Relaxed point defects in Sr7Pd5Pt12 (P-43m)

Each is one defect in a periodic cell, named by the atoms that it adds and removes. Nearby atoms may have rearranged, and its site needn't be the most stable one. Unless it was free, the lattice is the bulk crystal's, which may come from another functional.

One Pd vacancy (Pd9Pt24Sr14), relaxed in r2SCAN:
47
Lattice="7.7655 7.7655 0 7.7655 0 7.7655 -15.5309 -15.5309 -15.5309" pbc="T T T"
Sr -11.648 -11.648 -15.493
Sr -13.785 -13.785 -13.785
Sr -9.512 -9.512 -13.785
Pd -10.683 -12.613 -12.613
Pt -6.777 -8.754 -12.603
Sr -11.648 -15.493 -11.648
Sr -7.803 -11.648 -11.648
Pd -10.683 -10.683 -10.683
Pd -4.848 -4.848 -10.683
Pt -8.728 -8.728 -10.649
Pt -6.803 -6.803 -10.649
Sr -5.928 -9.603 -9.603
Sr -9.512 -13.785 -9.512
Pt -6.777 -12.603 -8.754
Pt -2.928 -8.754 -8.754
Pt -8.728 -10.649 -8.728
Pt -4.882 -6.803 -8.728
Pd -7.765 -7.765 -7.765
Sr -3.883 -3.883 -7.803
Pt -6.803 -10.649 -6.803
Pt -4.882 -8.728 -6.803
Pt -2.928 -6.777 -6.777
Pt -0.989 -4.837 -6.777
Sr -5.928 -5.928 -5.928
Sr -1.838 -1.838 -5.928
Pt 0.963 -0.963 -4.882
Pd -4.848 -10.683 -4.848
Pt -0.989 -6.777 -4.837
Pd -2.923 -4.843 -4.843
Sr -3.883 -7.803 -3.883
Sr 0.038 -3.883 -3.883
Pd -2.923 -2.923 -2.923
Pt -0.989 -0.989 -2.928
Pt 0.989 0.989 -2.928
Pd 2.923 2.923 -2.923
Sr -1.838 -5.928 -1.838
Sr 1.746 -1.746 -1.746
Pt 0.963 -4.882 -0.963
Pt -0.989 -2.928 -0.989
Pt 4.882 -0.963 -0.963
Pt 2.928 0.989 -0.989
Pt 0.989 -2.928 0.989
Pt 2.928 -0.989 0.989
Pt 4.882 0.963 0.963
Pt 6.803 2.884 0.963
Pd 2.923 -2.923 2.923
Pt 6.803 0.963 2.884
